Relaxed crystal structures

Hg4CdTeSe4 (R3m), relaxed in r2SCAN+rVV10:
{"group": "R3m", "cell": {"a": 4.395, "c": 53.767}, "sites": [["Cd", "3a", 0, 0, 0], ["Hg", "3a", 0, 0, 0.2038], ["Hg", "3a", 0, 0, 0.3982], ["Hg", "3a", 0, 0, 0.6021], ["Hg", "3a", 0, 0, 0.7971], ["Se", "3a", 0, 0, 0.0492], ["Se", "3a", 0, 0, 0.2529], ["Se", "3a", 0, 0, 0.4478], ["Se", "3a", 0, 0, 0.6517], ["Te", "3a", 0, 0, 0.8495]]}

Ag4TeSe5 (P-1), relaxed in r2SCAN+rVV10:
{"group": "P-1", "cell": {"a": 7.555, "b": 7.142, "c": 10.616, "alpha": 82.27, "beta": 91.76, "gamma": 123.99}, "sites": [["Ag", "2i", -0.021, -0.0217, 0.1398], ["Ag", "2i", 0.2273, -0.1133, 0.3184], ["Ag", "2i", -0.0257, 0.3793, 0.3644], ["Ag", "2i", 0.44, 0.5947, 0.3817], ["Te", "2i", 0.3556, 0.6655, 0.0205], ["Se", "2i", 0.3536, 0.3451, 0.1778], ["Se", "2i", 0.6286, 0.9535, 0.1644], ["Se", "2i", 0.0245, 0.6222, 0.1464], ["Se", "2i", 0.0932, 0.1833, 0.5368], ["Se", "2i", 0.5597, 0.18, 0.434]]}

Ag4TeSe5 (P-1), relaxed in r2SCAN+rVV10:
{"group": "P-1", "cell": {"a": 7.47, "b": 6.224, "c": 12.172, "alpha": 74.75, "beta": 93.52, "gamma": 117.71}, "sites": [["Ag", "2i", -0.114, -0.1711, 0.1558], ["Ag", "2i", 0.237, -0.0226, 0.3039], ["Ag", "2i", -0.0455, 0.4281, 0.3959], ["Ag", "2i", 0.3715, 0.5318, 0.4135], ["Te", "2i", 0.2967, 0.6204, 0.0696], ["Se", "2i", 0.2672, 0.1885, 0.0833], ["Se", "2i", 0.5429, 0.7973, 0.2167], ["Se", "2i", -0.044, 0.4382, 0.18], ["Se", "2i", 0.0808, 0.1478, 0.5585], ["Se", "2i", 0.5459, 0.1905, 0.4249]]}

Zn4TeSe3 (Pmm2), relaxed in r2SCAN+rVV10:
{"group": "Pmm2", "cell": {"a": 4.071, "b": 8.143, "c": 5.736}, "sites": [["Zn", "1a", 0, 0, 0], ["Zn", "1b", 0, 0.5, 0.0373], ["Zn", "2h", 0.5, 0.2629, 0.5378], ["Te", "1c", 0.5, 0, 0.2788], ["Se", "1d", 0.5, 0.5, 0.278], ["Se", "2g", 0, 0.2584, 0.7786]]}
